Relaxed structures: Nb8Au

In Nb8Au, every Au atom was replaced by Cu, Ag or Cd. Each began in the structure of Nb8Au, and the atoms and the lattice relaxed within its symmetry.

Nb8Au (I4/mmm), relaxed in vdW-DF2 (VASP):
{"group": "I4/mmm", "cell": {"a": 9.993, "c": 3.475}, "sites": [["Au", "2a", 0, 0, 0], ["Nb", "8h", 0.1702, 0.1702, 0.5], ["Nb", "8i", 0, 0.3326, 0]]}

Nb8Au (I4/mmm), relaxed in r2SCAN+D3(BJ)-ATM (our DFT code):
{"group": "I4/mmm", "cell": {"a": 9.709, "c": 3.391}, "sites": [["Au", "2a", 0, 0, 0], ["Nb", "8h", 0.1688, 0.1688, 0.5], ["Nb", "8i", 0, 0.3316, 0]]}

Nb8Au (I4/mmm), relaxed in HISS (our DFT code):
{"group": "I4/mmm", "cell": {"a": 9.694, "c": 3.399}, "sites": [["Au", "2a", 0, 0, 0], ["Nb", "8h", 0.1691, 0.1691, 0.5], ["Nb", "8i", 0, 0.3313, 0]]}

Nb8Cu (I4/mmm), relaxed in vdW-DF2 (VASP):
{"group": "I4/mmm", "cell": {"a": 9.876, "c": 3.445}, "sites": [["Cu", "2a", 0, 0, 0], ["Nb", "8h", 0.1644, 0.1644, 0.5], ["Nb", "8i", 0, 0.3299, 0]]}

Nb8Cu (I4/mmm), relaxed in r2SCAN+D3(BJ)-ATM (our DFT code):
{"group": "I4/mmm", "cell": {"a": 9.598, "c": 3.366}, "sites": [["Cu", "2a", 0, 0, 0], ["Nb", "8h", 0.1629, 0.1629, 0.5], ["Nb", "8i", 0, 0.329, 0]]}

Nb8Cu (I4/mmm), relaxed in HSE06 (our DFT code):
{"group": "I4/mmm", "cell": {"a": 9.599, "c": 3.374}, "sites": [["Cu", "2a", 0, 0, 0], ["Nb", "8h", 0.1642, 0.1642, 0.5], ["Nb", "8i", 0, 0.3293, 0]]}

Nb8Cu (I4/mmm), relaxed in HISS (our DFT code):
{"group": "I4/mmm", "cell": {"a": 9.579, "c": 3.39}, "sites": [["Cu", "2a", 0, 0, 0], ["Nb", "8h", 0.1637, 0.1637, 0.5], ["Nb", "8i", 0, 0.3291, 0]]}

Nb8Ag (I4/mmm), relaxed in PBEsol (our DFT code):
{"group": "I4/mmm", "cell": {"a": 9.689, "c": 3.355}, "sites": [["Ag", "2a", 0, 0, 0], ["Nb", "8h", 0.1693, 0.1693, 0.5], ["Nb", "8i", 0, 0.3318, 0]]}

Nb8Ag (I4/mmm), relaxed in vdW-DF2 (VASP):
{"group": "I4/mmm", "cell": {"a": 10.022, "c": 3.462}, "sites": [["Ag", "2a", 0, 0, 0], ["Nb", "8h", 0.1707, 0.1707, 0.5], ["Nb", "8i", 0, 0.3326, 0]]}

Nb8Ag (I4/mmm), relaxed in r2SCAN+D3(BJ)-ATM (our DFT code):
{"group": "I4/mmm", "cell": {"a": 9.738, "c": 3.38}, "sites": [["Ag", "2a", 0, 0, 0], ["Nb", "8h", 0.1694, 0.1694, 0.5], ["Nb", "8i", 0, 0.3318, 0]]}

Nb8Ag (I4/mmm), relaxed in HSE06 (our DFT code):
{"group": "I4/mmm", "cell": {"a": 9.74, "c": 3.384}, "sites": [["Ag", "2a", 0, 0, 0], ["Nb", "8h", 0.1703, 0.1703, 0.5], ["Nb", "8i", 0, 0.3321, 0]]}

Nb8Ag (I4/mmm), relaxed in HISS (our DFT code):
{"group": "I4/mmm", "cell": {"a": 9.734, "c": 3.39}, "sites": [["Ag", "2a", 0, 0, 0], ["Nb", "8h", 0.1702, 0.1702, 0.5], ["Nb", "8i", 0, 0.3319, 0]]}

Nb8Cd (I4/mmm), relaxed in PBEsol (our DFT code):
{"group": "I4/mmm", "cell": {"a": 9.764, "c": 3.357}, "sites": [["Cd", "2a", 0, 0, 0], ["Nb", "8h", 0.1704, 0.1704, 0.5], ["Nb", "8i", 0, 0.3332, 0]]}

Nb8Cd (I4/mmm), relaxed in vdW-DF2 (VASP):
{"group": "I4/mmm", "cell": {"a": 10.099, "c": 3.465}, "sites": [["Cd", "2a", 0, 0, 0], ["Nb", "8h", 0.1718, 0.1718, 0.5], ["Nb", "8i", 0, 0.3341, 0]]}

Nb8Cd (I4/mmm), relaxed in r2SCAN+D3(BJ)-ATM (our DFT code):
{"group": "I4/mmm", "cell": {"a": 9.808, "c": 3.388}, "sites": [["Cd", "2a", 0, 0, 0], ["Nb", "8h", 0.1704, 0.1704, 0.5], ["Nb", "8i", 0, 0.3331, 0]]}

Nb8Cd (I4/mmm), relaxed in HSE06 (our DFT code):
{"group": "I4/mmm", "cell": {"a": 9.806, "c": 3.397}, "sites": [["Cd", "2a", 0, 0, 0], ["Nb", "8h", 0.171, 0.171, 0.5], ["Nb", "8i", 0, 0.3336, 0]]}

Nb8Cd (I4/mmm), relaxed in HISS (our DFT code):
{"group": "I4/mmm", "cell": {"a": 9.779, "c": 3.419}, "sites": [["Cd", "2a", 0, 0, 0], ["Nb", "8h", 0.1708, 0.1708, 0.5], ["Nb", "8i", 0, 0.3335, 0]]}
